Relaxed structures from a DFT study of the Σ65 (11 3 0)[001] symmetric tilt grain boundary in bcc Mo

They can include metastable forms and reference structures, such as a clean host or a free molecule. Learned potentials proposed many of the starting structures, and made any amorphous part.

The cleaved cell (Mo108), relaxed in r2SCAN:
108
Lattice="3.1508 0 0 -1.5754 17.9622 0 0 0 43.3451" pbc="T T F"
Mo 0.219 5.053 6.853
Mo 1.793 0.114 7.093
Mo 0.214 8.067 7.645
Mo 1.793 3.302 7.757
Mo -1.357 16.286 7.978
Mo 0.216 11.177 8.418
Mo 1.791 6.263 8.595
Mo 0.22 1.282 8.799
Mo 0.222 14.33 9.055
Mo 1.791 9.276 9.35
Mo 0.218 4.292 9.722
Mo 0.219 17.317 9.923
Mo 1.792 12.305 10.081
Mo 0.215 7.32 10.582
Mo 1.795 2.367 10.781
Mo 1.793 15.346 10.936
Mo 0.216 10.362 11.33
Mo 1.796 5.403 11.657
Mo 0.222 0.441 11.86
Mo 0.215 13.421 12.057
Mo 1.791 8.438 12.439
Mo 0.228 3.474 12.752
Mo 0.227 16.485 12.906
Mo 1.791 11.482 13.171
Mo 0.224 6.486 13.626
Mo 1.808 1.564 13.814
Mo 1.798 14.544 13.95
Mo 0.208 9.516 14.377
Mo 1.802 4.574 14.726
Mo -1.347 17.584 14.868
Mo 0.216 12.59 15.072
Mo 1.794 7.583 15.542
Mo 0.239 2.652 15.801
Mo 0.225 15.659 15.907
Mo 1.77 10.613 16.225
Mo 0.232 5.664 16.697
Mo 1.816 0.745 16.828
Mo 1.795 13.718 16.906
Mo 0.178 8.652 17.476
Mo 1.833 3.748 17.799
Mo -1.32 16.747 17.861
Mo 0.208 11.721 18.026
Mo 1.836 6.779 18.709
Mo 0.267 1.833 18.85
Mo 0.228 14.842 18.886
Mo 1.683 9.737 19.314
Mo 0.341 4.855 19.733
Mo 1.836 12.921 19.742
Mo 0.349 17.828 19.758
Mo 1.576 2.841 20.963
Mo -0.003 7.901 20.978
Mo -0.001 11.008 20.961
Mo 1.572 15.814 20.965
Mo -0.343 4.845 22.211
Mo 1.314 12.925 22.167
Mo -0.351 17.832 22.17
Mo 1.467 9.735 22.591
Mo -0.228 14.842 23.036
Mo 2.878 1.829 23.091
Mo 1.31 6.771 23.208
Mo -0.21 11.717 23.889
Mo 1.319 3.743 24.143
Mo 1.319 16.75 24.071
Mo -0.183 8.645 24.444
Mo 1.352 13.719 24.998
Mo 1.331 0.74 25.107
Mo -0.233 5.661 25.242
Mo 1.378 10.599 25.671
Mo -0.228 15.653 26.015
Mo 2.908 2.65 26.141
Mo 1.354 7.57 26.37
Mo -0.219 12.576 26.833
Mo 1.344 17.589 27.073
Mo 1.346 4.569 27.219
Mo -0.212 9.507 27.552
Mo 1.349 14.551 27.954
Mo 1.34 1.564 28.126
Mo -0.228 6.486 28.323
Mo 1.357 11.469 28.714
Mo -0.228 16.487 29.025
Mo -0.231 3.474 29.202
Mo 1.357 8.42 29.466
Mo -0.219 13.422 29.827
Mo 2.925 0.451 30.097
Mo 1.353 5.398 30.289
Mo -0.219 10.359 30.597
Mo 1.352 15.374 30.96
Mo 1.351 2.373 31.159
Mo -0.221 7.319 31.388
Mo 1.356 12.312 31.752
Mo -0.222 17.294 32.058
Mo -0.222 4.283 32.255
Mo 1.354 9.247 32.521
Mo -0.221 14.25 32.824
Mo 2.929 1.264 33.107
Mo 1.355 6.221 33.317
Mo -0.219 11.178 33.625
Mo 1.354 16.181 34.037
Mo 1.353 3.207 34.232
Mo -0.22 8.155 34.467
Mo 1.357 13.158 34.809
Mo 1.353 0.244 35.067
Mo -0.221 5.193 35.284
Mo 1.356 10.145 35.563
Mo -0.222 15.015 35.72
Mo 2.928 2.029 35.946
Mo 1.353 6.969 36.169
Mo -0.22 11.884 36.492
